Relaxed crystal structures

Gd2Pd2Pb (P4/mbm), relaxed in PBE:
{"group": "P4/mbm", "cell": {"a": 7.901, "c": 3.752}, "sites": [["Gd", "4g", 0.1741, 0.6741, 0], ["Pd", "4h", 0.375, 0.875, 0.5], ["Pb", "2b", 0, 0, 0.5]]}

GdPdBi (F-43m), relaxed in PBE:
{"group": "F-43m", "cell": {"a": 6.779}, "sites": [["Gd", "4a", 0, 0, 0], ["Bi", "4b", 0.5, 0.5, 0.5], ["Pd", "4c", 0.25, 0.25, 0.25]]}

GdPdCd (P-62m), relaxed in PBE:
{"group": "P-62m", "cell": {"a": 7.689, "c": 3.958}, "sites": [["Gd", "3f", 0.5955, 0, 0], ["Cd", "3g", 0.2567, 0, 0.5], ["Pd", "1a", 0, 0, 0], ["Pd", "2d", "1/3", "2/3", 0.5]]}

Gd2PdCd (Fm-3m), relaxed in PBE:
{"group": "Fm-3m", "cell": {"a": 7.34}, "sites": [["Gd", "8c", 0.25, 0.25, 0.25], ["Pd", "4a", 0, 0, 0], ["Cd", "4b", 0.5, 0.5, 0.5]]}

Gd2PdAu (Fm-3m), relaxed in PBE:
{"group": "Fm-3m", "cell": {"a": 7.202}, "sites": [["Gd", "8c", 0.25, 0.25, 0.25], ["Pd", "4a", 0, 0, 0], ["Au", "4b", 0.5, 0.5, 0.5]]}

Gd2PdZn (Fm-3m), relaxed in PBE:
{"group": "Fm-3m", "cell": {"a": 7.163}, "sites": [["Gd", "8c", 0.25, 0.25, 0.25], ["Pd", "4a", 0, 0, 0], ["Zn", "4b", 0.5, 0.5, 0.5]]}

Gd7Pd3 (P63mc), relaxed in PBE:
{"group": "P6_3mc", "cell": {"a": 10.081, "c": 6.325}, "sites": [["Gd", "2b", "1/3", "2/3", 0.03], ["Gd", "6c", 0.1266, 0.8734, 0.2233], ["Gd", "6c", 0.5394, 0.4606, 0.0284], ["Pd", "6c", 0.8105, 0.1895, 0.289]]}

GdPdTe (F-43m), relaxed in PBE:
{"group": "F-43m", "cell": {"a": 6.726}, "sites": [["Gd", "4a", 0, 0, 0], ["Te", "4b", 0.5, 0.5, 0.5], ["Pd", "4c", 0.25, 0.25, 0.25]]}
